Relaxed structures from a DFT study of interstitial Ga in GaN (P63mc)

They can include metastable forms and reference structures, such as a clean host or a free molecule. Learned potentials proposed many of the starting structures, and made any amorphous part.

A periodic cell (Ga151N150, charge +3), relaxed in r2SCAN:
301
Lattice="15.919 0 0 -7.9595 13.7863 0 0 0 15.5531" pbc="T T T"
N 9.566 1.843 1.947
N 12.718 1.843 1.947
N -0.101 1.896 1.905
N 6.466 1.896 1.905
N -1.605 4.607 1.947
N 7.97 4.607 1.947
N 11.142 4.596 1.947
N -3.182 7.337 1.947
N 9.547 7.337 1.947
N -4.777 9.995 1.905
N 3.182 1.808 1.984
N 1.592 4.588 1.956
N 4.773 4.588 1.956
N -0.002 7.352 1.951
N 3.182 7.353 1.952
N 6.367 7.352 1.951
N -1.599 10.115 1.956
N 1.59 10.11 1.953
N 4.775 10.11 1.952
N 7.964 10.115 1.956
N -6.342 12.883 1.984
N -3.212 12.883 1.984
N -0.008 12.87 1.956
N 3.182 12.868 1.951
N 6.373 12.87 1.956
Ga 1.429 1.013 2.395
Ga 4.936 1.013 2.395
Ga -4.777 11.762 2.395
Ga 8.012 0.914 2.589
Ga 11.142 0.917 2.59
Ga 14.272 0.914 2.589
Ga -0.024 3.726 2.589
Ga 3.183 3.704 2.604
Ga 6.389 3.726 2.589
Ga 9.557 3.681 2.587
Ga 12.727 3.681 2.587
Ga -1.591 6.435 2.59
Ga 1.592 6.444 2.589
Ga 4.773 6.444 2.589
Ga 7.956 6.435 2.59
Ga 11.142 6.426 2.587
Ga -3.154 9.147 2.589
Ga 9.519 9.147 2.589
Ga 0.008 9.187 2.589
Ga 3.182 9.191 2.591
Ga 6.357 9.187 2.589
Ga -1.57 11.935 2.604
Ga 1.599 11.942 2.589
Ga 4.766 11.942 2.589
Ga 7.935 11.935 2.604
Ga 3.182 0 3.724
N 1.655 0.882 4.523
N 4.71 0.882 4.523
N 7.949 0.913 4.54
N 11.142 0.917 4.544
N 14.335 0.913 4.54
N 0.009 3.672 4.54
N 6.356 3.672 4.54
N 9.548 3.675 4.54
N 12.736 3.675 4.54
N -1.592 6.435 4.544
N 1.59 6.442 4.542
N 4.775 6.442 4.542
N 7.957 6.435 4.544
N 11.142 6.436 4.54
N -3.184 9.202 4.54
N 0.005 9.186 4.542
N 3.182 9.191 4.543
N 6.36 9.186 4.542
N 9.549 9.202 4.54
N 1.598 11.945 4.542
N 4.767 11.945 4.542
N -4.777 12.023 4.523
N 3.182 3.72 4.555
N -1.556 11.927 4.555
N 7.921 11.927 4.555
Ga 9.559 1.844 5.188
Ga 12.725 1.844 5.188
Ga -0.044 1.863 5.193
Ga 6.409 1.863 5.193
Ga -1.603 4.6 5.188
Ga 1.574 4.632 5.201
Ga 4.79 4.632 5.201
Ga 7.968 4.6 5.188
Ga 11.142 4.596 5.183
Ga -3.186 7.342 5.188
Ga 9.551 7.342 5.188
Ga 0 7.353 5.188
Ga 3.182 7.36 5.189
Ga 6.365 7.353 5.188
Ga -4.777 10.061 5.193
Ga -1.57 10.078 5.201
Ga 1.597 10.107 5.189
Ga 4.768 10.107 5.189
Ga 7.935 10.078 5.201
Ga 0.038 12.863 5.201
Ga 3.182 12.866 5.188
Ga 6.327 12.863 5.201
Ga 3.182 2.007 5.334
Ga -6.515 12.783 5.334
Ga -3.039 12.783 5.334
N 0.012 1.83 7.125
N 6.353 1.83 7.125
N 9.546 1.837 7.135
N 12.738 1.837 7.135
N -1.59 4.593 7.135
N 1.591 4.597 7.145
N 4.774 4.597 7.145
N 7.955 4.593 7.135
N 11.142 4.596 7.131
N -3.186 7.357 7.135
N -0.002 7.353 7.136
N 3.182 7.352 7.138
N 6.367 7.353 7.136
N 9.551 7.357 7.135
N -4.777 10.126 7.125
N -1.592 10.11 7.145
N 1.59 10.11 7.138
N 4.775 10.11 7.138
N 7.957 10.11 7.145
N -0.001 12.866 7.145
N 3.182 12.868 7.136
N 6.366 12.866 7.145
N 3.182 1.85 7.208
N -6.379 12.862 7.208
N -3.175 12.862 7.208
Ga 1.577 0.927 7.83
Ga 4.788 0.927 7.83
Ga 7.965 0.917 7.786
Ga 11.142 0.918 7.778
Ga 14.319 0.917 7.786
Ga -0.003 3.683 7.786
Ga 3.182 3.717 7.829
Ga 6.368 3.683 7.786
Ga 9.552 3.678 7.777
Ga 12.732 3.678 7.777
Ga -1.592 6.435 7.779
Ga 1.59 6.444 7.786
Ga 4.775 6.444 7.786
Ga 7.957 6.435 7.779
Ga 11.142 6.431 7.777
Ga -3.18 9.186 7.786
Ga 0.007 9.185 7.786
Ga 3.182 9.191 7.782
Ga 6.358 9.185 7.786
Ga 9.545 9.186 7.786
Ga -4.777 11.933 7.83
Ga -1.558 11.928 7.829
Ga 1.6 11.944 7.786
Ga 4.765 11.944 7.786
Ga 7.923 11.928 7.829
N 7.955 0.92 9.732
N 11.142 0.918 9.726
N 14.329 0.92 9.732
N 0 3.674 9.732
N 6.365 3.674 9.732
N 9.551 3.677 9.724
N 12.733 3.677 9.724
N -1.592 6.434 9.726
N 1.591 6.435 9.733
N 4.774 6.435 9.733
N 7.957 6.434 9.726
N 11.142 6.433 9.724
N -3.187 9.194 9.732
N 0 9.191 9.733
N 3.182 9.191 9.731
N 6.365 9.191 9.733
N 9.552 9.194 9.732
N 1.591 11.948 9.733
N 4.774 11.948 9.733
N 1.59 0.92 9.761
N 4.775 0.92 9.761
N 3.182 3.681 9.76
N -4.777 11.948 9.761
N -1.59 11.946 9.76
N 7.954 11.946 9.76
Ga -0.01 1.843 10.385
Ga 3.182 1.845 10.395
Ga 6.375 1.843 10.385
Ga 9.554 1.842 10.365
Ga 12.73 1.842 10.365
Ga -1.598 4.598 10.365
Ga 1.585 4.604 10.381
Ga 4.78 4.604 10.381
Ga 7.963 4.598 10.365
Ga 11.142 4.596 10.365
Ga -3.186 7.348 10.365
Ga 9.551 7.348 10.365
Ga -0.002 7.353 10.372
Ga 3.182 7.355 10.374
Ga 6.367 7.353 10.372
Ga -4.777 10.1 10.385
Ga -1.589 10.101 10.381
Ga 1.593 10.109 10.374
Ga 4.772 10.109 10.374
Ga 7.954 10.101 10.381
Ga -6.374 12.864 10.395
Ga -3.18 12.864 10.395
Ga 0.009 12.868 10.381
Ga 3.182 12.868 10.372
Ga 6.356 12.868 10.381
N -0.005 1.841 12.337
N 3.182 1.839 12.349
N 6.37 1.841 12.337
N 9.553 1.84 12.315
N 12.731 1.84 12.315
N -1.597 4.597 12.315
N 1.591 4.599 12.329
N 4.774 4.599 12.329
N 7.961 4.597 12.315
N 11.142 4.596 12.317
N -3.185 7.349 12.315
N 9.55 7.349 12.315
N -0.001 7.353 12.323
N 3.182 7.354 12.325
N 6.366 7.353 12.323
N -4.777 10.106 12.337
N -1.59 10.109 12.329
N 1.591 10.11 12.325
N 4.774 10.11 12.325
N 7.955 10.109 12.329
N -6.369 12.867 12.349
N -3.185 12.867 12.349
N 0.001 12.865 12.329
N 3.182 12.867 12.323
N 6.364 12.865 12.329
Ga 1.583 0.924 12.961
Ga 4.782 0.924 12.961
Ga 7.973 0.917 12.95
Ga 11.142 0.919 12.953
Ga 14.311 0.917 12.95
Ga -0.007 3.691 12.95
Ga 3.182 3.688 12.961
Ga 6.372 3.691 12.95
Ga 9.552 3.678 12.953
Ga 12.732 3.678 12.953
Ga -1.593 6.434 12.953
Ga 1.591 6.44 12.962
Ga 4.774 6.44 12.962
Ga 7.958 6.434 12.953
Ga 11.142 6.431 12.953
Ga -3.176 9.179 12.95
Ga 0.004 9.188 12.962
Ga 3.182 9.191 12.961
Ga 6.361 9.188 12.962
Ga 9.541 9.179 12.95
Ga -4.777 11.94 12.961
Ga -1.583 11.943 12.962
Ga 1.596 11.945 12.962
Ga 4.769 11.945 12.962
Ga 7.948 11.943 12.962
N 1.579 0.926 14.942
N 4.786 0.926 14.942
N 7.976 0.913 14.904
N 11.142 0.916 14.908
N 14.308 0.913 14.904
N -0.005 3.695 14.904
N 3.182 3.678 14.927
N 6.37 3.695 14.904
N 9.551 3.677 14.909
N 12.733 3.677 14.909
N -1.591 6.435 14.908
N 1.592 6.435 14.917
N 4.773 6.435 14.917
N 7.956 6.435 14.908
N 11.142 6.433 14.909
N -3.171 9.179 14.904
N 0.001 9.191 14.917
N 3.182 9.191 14.915
N 6.364 9.191 14.917
N 9.536 9.179 14.904
N -4.777 11.935 14.942
N -1.592 11.947 14.927
N 1.591 11.946 14.917
N 4.774 11.946 14.917
N 7.957 11.947 14.927
Ga 3.182 1.848 15.513
Ga 9.563 1.842 15.543
Ga 12.721 1.842 15.543
Ga -0.05 1.866 15.487
Ga 6.415 1.866 15.487
Ga -1.603 4.605 15.543
Ga 1.586 4.606 15.548
Ga 4.779 4.606 15.548
Ga 7.968 4.605 15.543
Ga 11.142 4.596 15.544
Ga -3.182 7.339 15.543
Ga 9.547 7.339 15.543
Ga -0.002 7.353 15.548
Ga 6.366 7.353 15.548
Ga -4.777 10.054 15.487
Ga -1.587 10.101 15.548
Ga 7.952 10.101 15.548
Ga -6.377 12.863 15.513
Ga -3.177 12.863 15.513
Ga 0.01 12.866 15.548
Ga 3.182 12.868 15.548
Ga 6.355 12.866 15.548
Ga 3.182 7.357 15.55
Ga 1.594 10.108 15.55
Ga 4.771 10.108 15.55

A periodic cell (Ga151N150, charge +2, net moment 1 μB), relaxed in r2SCAN:
301
Lattice="15.919 0 0 -7.9595 13.7863 0 0 0 15.5531" pbc="T T T"
Ga 0.005 1.835 0.002
Ga 3.177 1.835 0.002
Ga 6.346 1.806 0.011
Ga 9.551 1.796 0.018
Ga 12.756 1.806 0.011
Ga -1.554 4.593 0.011
Ga 1.591 4.596 0.002
Ga 4.737 4.593 0.011
Ga -3.148 7.374 0.018
Ga 0.007 7.357 0.002
Ga 3.176 7.357 0.002
Ga 6.33 7.374 0.018
Ga -4.759 10.144 0.011
Ga -1.585 10.114 0.002
Ga 1.591 10.11 -0.001
Ga 4.768 10.114 0.002
Ga 7.942 10.144 0.011
Ga -6.368 12.874 0.003
Ga -3.184 12.867 0.002
Ga -0.001 12.859 0.002
Ga 3.183 12.859 0.001
Ga 6.367 12.867 0.002
Ga 7.797 4.502 0.172
Ga 11.305 4.502 0.172
Ga 9.551 7.54 0.172
N 1.591 10.11 1.949
N 0 1.838 1.953
N 3.183 1.838 1.953
N 6.365 1.837 1.96
N 9.551 1.841 1.958
N 12.737 1.837 1.96
N -1.591 4.594 1.96
N 1.591 4.597 1.951
N 4.773 4.594 1.96
N 7.942 4.586 2.046
N 11.16 4.586 2.046
N -3.187 7.351 1.958
N -0.002 7.352 1.951
N 3.184 7.352 1.951
N 6.369 7.351 1.958
N 9.551 7.372 2.046
N -4.777 10.112 1.96
N -1.593 10.109 1.951
N 4.776 10.109 1.951
N 7.959 10.112 1.96
N -6.368 12.867 1.953
N -3.183 12.866 1.951
N 0 12.868 1.951
N 3.183 12.868 1.951
N 6.366 12.866 1.951
Ga 1.591 0.919 2.596
Ga 4.767 0.913 2.598
Ga 7.954 0.911 2.603
Ga 11.148 0.911 2.603
Ga 14.334 0.913 2.598
Ga 0.009 3.673 2.598
Ga 3.174 3.673 2.598
Ga 9.551 3.655 2.645
Ga -1.583 6.433 2.603
Ga 1.591 6.434 2.594
Ga 4.766 6.433 2.603
Ga 7.94 6.444 2.645
Ga 11.161 6.444 2.645
Ga -3.18 9.199 2.603
Ga 0.001 9.192 2.593
Ga 3.181 9.192 2.593
Ga 6.363 9.199 2.603
Ga -1.593 11.948 2.594
Ga 1.591 11.946 2.593
Ga 4.775 11.948 2.594
Ga -4.775 11.958 2.598
Ga 7.957 11.958 2.598
Ga 6.327 3.653 2.651
Ga 12.774 3.653 2.651
Ga 9.551 9.237 2.651
N 1.591 0.919 4.545
N 4.772 0.917 4.546
N 7.958 0.918 4.549
N 11.143 0.918 4.549
N 14.329 0.917 4.546
N 0.002 3.675 4.546
N 3.18 3.675 4.546
N -1.592 6.434 4.549
N 1.591 6.433 4.543
N 4.774 6.434 4.549
N -3.184 9.192 4.549
N 0 9.191 4.542
N 3.182 9.191 4.542
N 6.366 9.192 4.549
N -1.593 11.948 4.543
N 1.591 11.947 4.542
N 4.776 11.948 4.543
N -4.776 11.951 4.546
N 7.959 11.951 4.546
N 6.357 3.671 4.579
N 9.551 3.673 4.577
N 12.744 3.671 4.579
N 7.956 6.435 4.577
N 11.146 6.435 4.577
N 9.551 9.202 4.579
Ga 0.002 1.837 5.188
Ga 3.181 1.837 5.188
Ga 6.362 1.825 5.196
Ga 9.551 1.825 5.197
Ga 12.74 1.825 5.196
Ga -1.578 4.598 5.196
Ga 1.591 4.596 5.187
Ga 4.761 4.598 5.196
Ga 7.952 4.592 5.204
Ga 11.149 4.592 5.204
Ga -3.173 7.359 5.197
Ga 0.004 7.356 5.184
Ga 3.178 7.356 5.184
Ga 6.356 7.359 5.197
Ga 9.551 7.36 5.204
Ga -4.767 10.121 5.196
Ga -1.587 10.112 5.184
Ga 1.591 10.11 5.183
Ga 4.77 10.112 5.184
Ga 7.95 10.121 5.196
Ga -6.368 12.87 5.188
Ga -3.184 12.867 5.187
Ga 0 12.861 5.184
Ga 3.183 12.861 5.184
Ga 6.366 12.867 5.187
N 0 1.838 7.138
N 3.182 1.838 7.138
N 6.364 1.83 7.14
N 9.551 1.829 7.146
N 12.738 1.83 7.14
N -1.584 4.597 7.14
N 1.591 4.596 7.138
N 4.767 4.597 7.14
N -3.177 7.357 7.146
N 0.003 7.355 7.134
N 3.179 7.355 7.134
N 6.359 7.357 7.146
N -4.771 10.117 7.14
N -1.589 10.112 7.134
N 1.591 10.11 7.135
N 4.771 10.112 7.134
N 7.953 10.117 7.14
N -6.368 12.868 7.138
N -3.184 12.867 7.138
N 0 12.863 7.134
N 3.183 12.863 7.134
N 6.366 12.867 7.138
N 7.955 4.593 7.153
N 11.147 4.593 7.153
N 9.551 7.357 7.153
Ga 1.591 0.919 7.776
Ga 4.769 0.915 7.777
Ga 7.952 0.909 7.77
Ga 11.149 0.909 7.77
Ga 14.332 0.915 7.777
Ga 0.005 3.673 7.777
Ga 3.177 3.673 7.777
Ga 6.351 3.667 7.763
Ga 9.551 3.667 7.764
Ga 12.75 3.667 7.763
Ga -1.58 6.433 7.77
Ga 1.591 6.434 7.773
Ga 4.763 6.433 7.77
Ga 7.95 6.438 7.764
Ga 11.151 6.438 7.764
Ga -3.179 9.202 7.77
Ga 0.002 9.192 7.773
Ga 3.181 9.192 7.773
Ga 6.361 9.202 7.77
Ga 9.551 9.209 7.763
Ga -1.593 11.948 7.773
Ga 1.591 11.945 7.773
Ga 4.775 11.948 7.773
Ga -4.776 11.955 7.777
Ga 7.958 11.955 7.777
N 1.591 0.919 9.729
N 4.771 0.917 9.73
N 7.949 0.91 9.723
N 11.152 0.91 9.723
N 14.331 0.917 9.73
N 0.003 3.674 9.73
N 3.179 3.674 9.73
N 6.347 3.665 9.713
N 9.551 3.664 9.728
N 12.754 3.665 9.713
N -1.58 6.43 9.723
N 1.591 6.432 9.727
N 4.762 6.43 9.723
N 7.948 6.44 9.728
N 11.154 6.44 9.728
N -3.181 9.204 9.723
N 0 9.191 9.728
N 3.183 9.191 9.728
N 6.364 9.204 9.723
N 9.551 9.214 9.713
N -1.594 11.949 9.727
N 1.591 11.947 9.728
N 4.776 11.949 9.727
N -4.776 11.953 9.73
N 7.959 11.953 9.73
Ga 9.551 1.802 10.32
Ga 7.936 4.582 10.294
Ga 11.166 4.582 10.294
Ga -3.153 7.371 10.32
Ga 6.335 7.371 10.32
Ga 9.551 7.379 10.294
Ga 0.002 1.836 10.366
Ga 3.18 1.836 10.366
Ga 6.359 1.83 10.36
Ga 12.742 1.83 10.36
Ga -1.582 4.593 10.36
Ga 1.591 4.596 10.365
Ga 4.764 4.593 10.36
Ga 0.008 7.356 10.364
Ga 3.175 7.356 10.364
Ga -4.773 10.121 10.36
Ga -1.586 10.116 10.364
Ga 1.591 10.11 10.364
Ga 4.768 10.116 10.364
Ga 7.955 10.121 10.361
Ga -6.368 12.871 10.366
Ga -3.184 12.867 10.365
Ga -0.002 12.858 10.364
Ga 3.185 12.858 10.364
Ga 6.367 12.867 10.365
N 0 1.838 12.321
N 3.182 1.838 12.321
N 6.364 1.831 12.32
N 9.551 1.78 12.292
N 12.738 1.831 12.32
N -1.585 4.596 12.32
N 1.591 4.598 12.32
N 4.767 4.596 12.32
N 7.918 4.571 12.263
N 11.184 4.571 12.263
N -3.134 7.382 12.292
N 0.006 7.356 12.319
N 3.177 7.356 12.319
N 6.316 7.382 12.292
N 9.551 7.4 12.264
N -4.772 10.116 12.32
N -1.587 10.114 12.319
N 1.591 10.11 12.319
N 4.769 10.114 12.319
N 7.954 10.116 12.32
N -6.368 12.868 12.321
N -3.183 12.866 12.32
N -0.001 12.86 12.319
N 3.184 12.86 12.319
N 6.365 12.866 12.32
Ga 9.551 3.591 12.753
Ga 7.884 6.476 12.753
Ga 11.217 6.476 12.753
Ga 6.336 3.659 12.95
Ga 12.765 3.659 12.95
Ga 9.551 9.226 12.95
Ga 1.591 0.919 12.959
Ga 4.766 0.913 12.956
Ga 7.94 0.897 12.957
Ga 11.161 0.897 12.957
Ga 14.336 0.913 12.956
Ga 0.009 3.672 12.956
Ga 3.173 3.672 12.956
Ga -1.564 6.428 12.957
Ga 1.591 6.433 12.958
Ga 4.746 6.428 12.957
Ga -3.175 9.218 12.957
Ga 0.003 9.193 12.958
Ga 3.179 9.193 12.958
Ga 6.357 9.218 12.957
Ga -1.593 11.948 12.958
Ga 1.591 11.943 12.958
Ga 4.776 11.948 12.958
Ga -4.775 11.959 12.956
Ga 7.958 11.959 12.956
Ga 9.551 5.515 14.232
N 1.591 0.919 14.912
N 4.767 0.913 14.91
N 7.958 0.926 14.912
N 11.144 0.926 14.912
N 14.335 0.913 14.91
N 0.008 3.672 14.91
N 3.174 3.672 14.911
N 6.326 3.653 14.913
N 12.776 3.653 14.913
N -1.598 6.429 14.912
N 1.591 6.432 14.912
N 4.781 6.429 14.912
N -3.191 9.188 14.912
N -0.002 9.19 14.911
N 3.184 9.19 14.911
N 6.374 9.188 14.912
N 9.551 9.238 14.913
N -1.594 11.949 14.912
N 1.591 11.949 14.911
N 4.776 11.949 14.912
N -4.775 11.958 14.911
N 7.958 11.958 14.911
N 9.551 3.713 14.971
N 7.99 6.415 14.971
N 11.111 6.415 14.971

A periodic cell (Ga151N150, charge +1), relaxed in r2SCAN:
301
Lattice="15.919 0 0 -7.9595 13.7863 0 0 0 15.5531" pbc="T T T"
Ga 0.01 1.838 0.002
Ga 3.187 1.841 0.002
Ga 6.363 1.829 0.003
Ga 9.559 1.828 0.004
Ga 12.761 1.811 0.005
Ga -1.565 4.596 0.014
Ga 1.598 4.598 0
Ga 4.765 4.597 0.003
Ga -0.003 7.352 0.002
Ga 3.182 7.356 -0.001
Ga 6.362 7.366 0.004
Ga -4.762 10.134 0.014
Ga -1.594 10.109 0.002
Ga 1.588 10.109 0
Ga 4.771 10.112 -0.001
Ga 7.948 10.147 0.005
Ga -6.363 12.877 0.002
Ga -3.18 12.872 0
Ga 0.001 12.866 -0.001
Ga 3.182 12.863 -0.001
Ga 6.368 12.868 0
Ga 7.891 4.557 0.085
N 11.099 6.409 0.054
Ga -3.162 7.366 0.082
Ga 11.309 4.45 0.293
Ga 9.507 7.57 0.293
N 3.185 7.355 1.948
N 4.775 10.111 1.949
N 0.002 12.868 1.948
N 3.183 12.868 1.949
N 6.365 12.867 1.95
N 0.005 1.838 1.953
N 3.188 1.841 1.953
N 6.369 1.841 1.952
N 9.549 1.837 1.951
N 12.747 1.828 1.959
N -1.589 4.593 1.97
N 1.598 4.598 1.951
N 4.778 4.597 1.952
N 7.96 4.597 2.002
N -3.134 7.382 2.035
N 0.009 7.352 1.954
N 6.365 7.352 1.951
N -4.777 10.115 1.97
N -1.589 10.119 1.954
N 1.592 10.111 1.951
N 7.956 10.127 1.959
N -6.366 12.873 1.953
N -3.179 12.873 1.951
N 11.169 4.513 2.16
N 9.492 7.417 2.16
Ga 1.597 0.923 2.596
Ga 4.775 0.92 2.595
Ga 7.955 0.911 2.594
Ga 11.148 0.914 2.595
Ga 14.34 0.909 2.596
Ga 0.015 3.675 2.596
Ga 3.183 3.676 2.595
Ga 6.348 3.666 2.616
Ga -1.568 6.435 2.628
Ga 1.596 6.435 2.593
Ga 4.766 6.435 2.594
Ga 11.159 6.443 2.575
Ga -3.171 9.212 2.628
Ga 0 9.192 2.593
Ga 3.182 9.193 2.592
Ga 6.365 9.199 2.595
Ga 1.592 11.947 2.592
Ga 4.775 11.948 2.592
Ga -4.771 11.963 2.596
Ga -1.589 11.952 2.593
Ga 7.957 11.966 2.596
Ga 9.532 3.641 2.668
Ga 12.797 3.63 2.691
Ga 7.918 6.435 2.668
Ga 9.541 9.269 2.691
N 1.595 0.922 4.546
N 4.776 0.921 4.545
N 7.957 0.915 4.543
N 11.144 0.915 4.543
N 14.335 0.915 4.545
N 0.012 3.673 4.545
N 3.184 3.677 4.545
N 1.593 6.434 4.545
N 4.77 6.435 4.543
N 0.001 9.192 4.545
N 3.182 9.192 4.543
N 6.364 9.195 4.543
N 1.591 11.947 4.543
N 4.776 11.949 4.543
N -4.773 11.961 4.545
N -1.592 11.951 4.545
N 7.959 11.958 4.545
N 6.356 3.671 4.555
N 9.537 3.663 4.596
N 12.762 3.66 4.612
N -1.58 6.43 4.571
N 7.94 6.429 4.596
N 11.145 6.436 4.555
N -3.182 9.205 4.571
N 9.55 9.224 4.612
Ga 0.004 1.837 5.188
Ga 3.185 1.84 5.187
Ga 6.365 1.831 5.189
Ga 9.55 1.816 5.196
Ga 12.742 1.812 5.199
Ga -1.564 4.597 5.204
Ga 1.597 4.597 5.187
Ga 4.768 4.598 5.189
Ga 7.941 4.586 5.204
Ga 11.148 4.597 5.182
Ga -3.181 7.355 5.182
Ga 0.008 7.358 5.192
Ga 3.179 7.355 5.185
Ga 6.347 7.363 5.196
Ga 9.554 7.357 5.182
Ga -4.761 10.135 5.204
Ga -1.584 10.116 5.192
Ga 1.591 10.11 5.185
Ga 4.769 10.113 5.184
Ga 7.939 10.13 5.199
Ga -6.367 12.873 5.188
Ga -3.181 12.872 5.187
Ga -0.001 12.863 5.185
Ga 3.182 12.862 5.184
Ga 6.367 12.868 5.188
N 0.001 1.837 7.14
N 3.184 1.839 7.139
N 6.366 1.833 7.138
N 9.55 1.815 7.138
N 12.737 1.813 7.137
N -1.571 4.597 7.14
N 1.594 4.597 7.139
N 4.77 4.598 7.138
N 7.943 4.587 7.139
N 11.145 4.586 7.139
N -3.179 7.356 7.138
N 0.005 7.358 7.141
N 3.177 7.355 7.137
N 6.346 7.364 7.138
N 9.544 7.36 7.139
N -4.765 10.128 7.14
N -1.586 10.113 7.141
N 1.589 10.109 7.138
N 4.768 10.112 7.136
N 7.938 10.125 7.137
N -6.369 12.87 7.14
N -3.182 12.87 7.139
N -0.002 12.862 7.137
N 3.181 12.86 7.136
N 6.365 12.866 7.138
Ga 9.537 3.658 7.735
Ga 12.76 3.658 7.729
Ga 7.936 6.432 7.735
Ga 11.145 6.435 7.744
Ga 9.547 9.223 7.729
Ga 1.593 0.921 7.778
Ga 4.773 0.918 7.779
Ga 7.952 0.908 7.776
Ga 11.145 0.907 7.777
Ga 14.333 0.913 7.781
Ga 0.01 3.673 7.783
Ga 3.181 3.676 7.779
Ga 6.352 3.668 7.773
Ga -1.583 6.433 7.765
Ga 1.59 6.434 7.78
Ga 4.762 6.434 7.776
Ga -3.181 9.2 7.765
Ga 0.001 9.192 7.782
Ga 3.179 9.192 7.777
Ga 6.357 9.2 7.777
Ga -1.593 11.948 7.78
Ga 1.589 11.945 7.777
Ga 4.773 11.948 7.776
Ga -4.774 11.96 7.783
Ga 7.956 11.957 7.781
N 1.594 0.921 9.73
N 4.773 0.918 9.731
N 7.949 0.907 9.729
N 11.147 0.912 9.73
N 14.334 0.913 9.732
N 9.524 3.647 9.68
N 12.781 3.644 9.664
N 0.008 3.673 9.734
N 3.181 3.676 9.731
N 6.351 3.668 9.722
N -1.585 6.426 9.717
N 1.586 6.433 9.734
N 4.759 6.432 9.729
N 7.919 6.425 9.68
N 11.134 6.429 9.714
N -3.188 9.202 9.717
N -0.006 9.188 9.736
N 3.178 9.191 9.731
N 6.362 9.199 9.73
N 9.545 9.248 9.664
N -1.597 11.945 9.734
N 1.588 11.945 9.731
N 4.773 11.948 9.73
N -4.775 11.958 9.734
N 7.957 11.959 9.732
Ga 11.162 4.522 10.2
Ga 9.496 7.407 10.2
Ga 9.545 1.815 10.341
Ga 7.948 4.589 10.313
Ga -3.162 7.366 10.301
Ga 6.344 7.36 10.341
Ga 0.003 1.836 10.369
Ga 3.183 1.839 10.368
Ga 6.362 1.834 10.366
Ga 12.744 1.829 10.36
Ga -1.587 4.588 10.355
Ga 1.593 4.595 10.371
Ga 4.768 4.594 10.366
Ga -0.003 7.35 10.372
Ga 3.172 7.354 10.37
Ga -4.781 10.119 10.355
Ga -1.596 10.11 10.372
Ga 1.586 10.107 10.37
Ga 4.767 10.113 10.368
Ga 7.955 10.123 10.36
Ga -6.368 12.872 10.369
Ga -3.184 12.869 10.371
Ga -0.005 12.858 10.37
Ga 3.181 12.86 10.368
Ga 6.365 12.866 10.37
N 11.195 4.458 12.11
N 9.458 7.467 12.11
N 0.003 1.838 12.324
N 3.186 1.84 12.322
N 6.367 1.838 12.322
N 9.545 1.803 12.307
N 12.745 1.819 12.32
N -1.592 4.589 12.317
N 1.592 4.596 12.324
N 4.775 4.597 12.322
N 7.95 4.591 12.28
N -3.2 7.344 12.276
N -0.023 7.345 12.328
N 3.169 7.352 12.324
N 6.333 7.366 12.307
N -4.782 10.114 12.317
N -1.611 10.095 12.328
N 1.581 10.104 12.324
N 4.766 10.111 12.323
N 7.948 10.129 12.32
N -6.367 12.871 12.324
N -3.184 12.868 12.324
N -0.008 12.856 12.324
N 3.179 12.859 12.323
N 6.363 12.866 12.322
Ga 11.078 6.397 12.459
Ga 9.57 3.638 12.826
Ga 7.935 6.47 12.827
Ga 6.364 3.675 12.946
Ga 12.743 3.659 12.932
Ga 9.54 9.207 12.932
Ga 1.596 0.922 12.96
Ga 4.773 0.919 12.958
Ga 7.948 0.904 12.955
Ga 11.153 0.907 12.952
Ga 14.336 0.912 12.957
Ga 0.003 3.675 12.958
Ga 3.182 3.676 12.958
Ga -1.617 6.422 12.962
Ga 1.578 6.433 12.961
Ga 4.757 6.432 12.955
Ga -3.207 9.177 12.962
Ga -0.012 9.185 12.962
Ga 3.175 9.191 12.96
Ga 6.361 9.207 12.952
Ga -1.601 11.938 12.961
Ga 1.586 11.941 12.96
Ga 4.773 11.948 12.959
Ga -4.776 11.953 12.958
Ga 7.957 11.961 12.957
Ga 9.913 5.724 14.288
N 1.599 0.924 14.913
N 4.778 0.922 14.912
N 7.967 0.933 14.911
N 11.148 0.929 14.911
N 14.341 0.914 14.911
N 0.008 3.677 14.914
N 3.187 3.678 14.912
N 6.364 3.675 14.91
N 12.762 3.662 14.915
N 9.595 3.752 14.928
N -1.613 6.432 14.92
N 1.591 6.435 14.914
N 4.791 6.434 14.911
N 8.046 6.435 14.928
N -3.196 9.175 14.92
N -0.005 9.189 14.916
N 3.183 9.191 14.913
N 6.377 9.191 14.912
N 9.551 9.223 14.915
N -1.592 11.948 14.914
N 1.591 11.949 14.913
N 4.777 11.95 14.913
N -4.772 11.956 14.914
N 7.962 11.964 14.911
